Relaxed structures from a DFT study of CHCCHCHCC adsorbed on Mo(111)

They can include metastable forms and reference structures, such as a clean host or a free molecule. Learned potentials proposed many of the starting structures, and made any amorphous part.

A slab (C6H3Mo84), relaxed in rev-vdW-DF2 with the first 42 atoms held:
93
Lattice="11.7814 0 0 -5.8907 10.203 0 0 0 25" pbc="T T F"
Mo 9.257 0.486 6
Mo 1.683 1.943 6
Mo 5.891 3.401 6
Mo -1.683 4.859 6
Mo 2.525 6.316 6
Mo 6.732 7.774 6
Mo -0.841 9.231 6
Mo 6.732 0.972 6.909
Mo -0.841 2.429 6.909
Mo 3.366 3.887 6.909
Mo 7.574 5.344 6.909
Mo 0 6.802 6.909
Mo 4.208 8.26 6.909
Mo -3.366 9.717 6.909
Mo 0 0 7.818
Mo 4.208 1.458 7.818
Mo 8.415 2.915 7.818
Mo 0.842 4.373 7.818
Mo 5.049 5.83 7.818
Mo -2.525 7.288 7.818
Mo 1.683 8.745 7.818
Mo 9.257 0.486 8.727
Mo 1.683 1.943 8.727
Mo 5.891 3.401 8.727
Mo -1.683 4.859 8.727
Mo 2.525 6.316 8.727
Mo 6.732 7.774 8.727
Mo -0.841 9.231 8.727
Mo 6.732 0.972 9.636
Mo -0.841 2.429 9.636
Mo 3.366 3.887 9.636
Mo 7.574 5.344 9.636
Mo 0 6.802 9.636
Mo 4.208 8.26 9.636
Mo -3.366 9.717 9.636
Mo 0 0 10.545
Mo 4.208 1.458 10.545
Mo 8.415 2.915 10.545
Mo 0.842 4.373 10.545
Mo 5.049 5.83 10.545
Mo -2.525 7.288 10.545
Mo 1.683 8.745 10.545
Mo 9.257 0.489 11.473
Mo 1.68 1.939 11.459
Mo 5.893 3.402 11.466
Mo -1.686 4.848 11.464
Mo 2.528 6.31 11.469
Mo 6.731 7.777 11.47
Mo -0.843 9.224 11.46
Mo 6.739 0.963 12.397
Mo -0.84 2.423 12.396
Mo 3.369 3.883 12.372
Mo 7.564 5.334 12.406
Mo -0.004 6.791 12.389
Mo 4.209 8.257 12.404
Mo -3.367 9.708 12.38
Mo -0.005 0.021 13.314
Mo 4.216 1.462 13.259
Mo 8.397 2.918 13.31
Mo 0.828 4.361 13.287
Mo 5.052 5.827 13.292
Mo -2.538 7.272 13.289
Mo 1.683 8.736 13.29
Mo 1.74 1.899 14.237
Mo 9.27 0.46 14.285
Mo 5.876 3.338 14.287
Mo -1.695 4.852 14.254
Mo 2.514 6.338 14.255
Mo 6.696 7.791 14.281
Mo -0.846 9.22 14.264
Mo 6.763 0.875 15.028
Mo 3.331 3.95 15.034
Mo -0.011 6.792 15.017
Mo -3.344 9.639 15.021
Mo -0.939 2.45 15.078
Mo 7.583 5.386 15.061
Mo 4.2 8.258 15.05
Mo 0.085 0.089 15.805
Mo 4.23 1.329 15.798
Mo 8.356 2.867 15.8
Mo 0.84 4.323 15.78
Mo 5.064 5.828 15.777
Mo -2.532 7.278 15.77
Mo 1.672 8.707 15.767
C 0.854 2.117 16.253
C 6.329 4.065 16.426
C 2.187 2.633 16.518
C 4.926 3.61 16.521
H 6.929 3.728 17.328
C 3.098 2.267 17.586
C 4.437 2.763 17.597
H 2.754 1.624 18.403
H 5.098 2.489 18.428

A slab (C6H3Mo84), relaxed in rev-vdW-DF2 with the first 42 atoms held:
93
Lattice="11.7814 0 0 -5.8907 10.203 0 0 0 25" pbc="T T F"
Mo 9.257 0.486 6
Mo 1.683 1.943 6
Mo 5.891 3.401 6
Mo -1.683 4.859 6
Mo 2.525 6.316 6
Mo 6.732 7.774 6
Mo -0.841 9.231 6
Mo 6.732 0.972 6.909
Mo -0.841 2.429 6.909
Mo 3.366 3.887 6.909
Mo 7.574 5.344 6.909
Mo 0 6.802 6.909
Mo 4.208 8.26 6.909
Mo -3.366 9.717 6.909
Mo 0 0 7.818
Mo 4.208 1.458 7.818
Mo 8.415 2.915 7.818
Mo 0.842 4.373 7.818
Mo 5.049 5.83 7.818
Mo -2.525 7.288 7.818
Mo 1.683 8.745 7.818
Mo 9.257 0.486 8.727
Mo 1.683 1.943 8.727
Mo 5.891 3.401 8.727
Mo -1.683 4.859 8.727
Mo 2.525 6.316 8.727
Mo 6.732 7.774 8.727
Mo -0.841 9.231 8.727
Mo 6.732 0.972 9.636
Mo -0.841 2.429 9.636
Mo 3.366 3.887 9.636
Mo 7.574 5.344 9.636
Mo 0 6.802 9.636
Mo 4.208 8.26 9.636
Mo -3.366 9.717 9.636
Mo 0 0 10.545
Mo 4.208 1.458 10.545
Mo 8.415 2.915 10.545
Mo 0.842 4.373 10.545
Mo 5.049 5.83 10.545
Mo -2.525 7.288 10.545
Mo 1.683 8.745 10.545
Mo 9.26 0.486 11.467
Mo 1.688 1.938 11.459
Mo 5.888 3.409 11.471
Mo -1.691 4.861 11.462
Mo 2.522 6.318 11.469
Mo 6.725 7.767 11.47
Mo -0.831 9.222 11.467
Mo 3.357 3.887 12.342
Mo 6.728 0.968 12.398
Mo -0.84 2.429 12.385
Mo 7.568 5.338 12.397
Mo -0.008 6.787 12.405
Mo 4.201 8.255 12.4
Mo -3.356 9.71 12.388
Mo 0.006 0.006 13.293
Mo 4.208 1.459 13.283
Mo 8.417 2.907 13.306
Mo 0.846 4.353 13.268
Mo 5.005 5.821 13.332
Mo -2.537 7.281 13.298
Mo 1.688 8.74 13.297
Mo 1.677 1.94 14.208
Mo 5.902 3.399 14.222
Mo -1.684 4.842 14.237
Mo 2.478 6.278 14.232
Mo 6.731 7.738 14.247
Mo 9.246 0.504 14.251
Mo -0.82 9.211 14.256
Mo 6.703 0.994 15.038
Mo -0.81 2.45 15.035
Mo 7.557 5.313 15.03
Mo -3.344 9.716 15.006
Mo 3.357 3.804 15.062
Mo -0.099 6.778 15.074
Mo 4.274 8.351 15.06
Mo 0.043 0.035 15.763
Mo 4.201 1.445 15.829
Mo 8.421 2.929 15.756
Mo 4.914 5.871 15.818
Mo -2.568 7.302 15.764
Mo 1.688 8.702 15.779
Mo 0.837 4.324 15.91
C 3.085 6.996 16.227
C 1.728 6.686 16.586
C 3.756 3.054 17.187
C 2.658 3.898 17.165
C 1.191 5.835 17.63
H 4.526 3.24 17.959
C 1.803 4.611 18.025
H 0.36 6.218 18.227
H 1.466 4.126 18.949
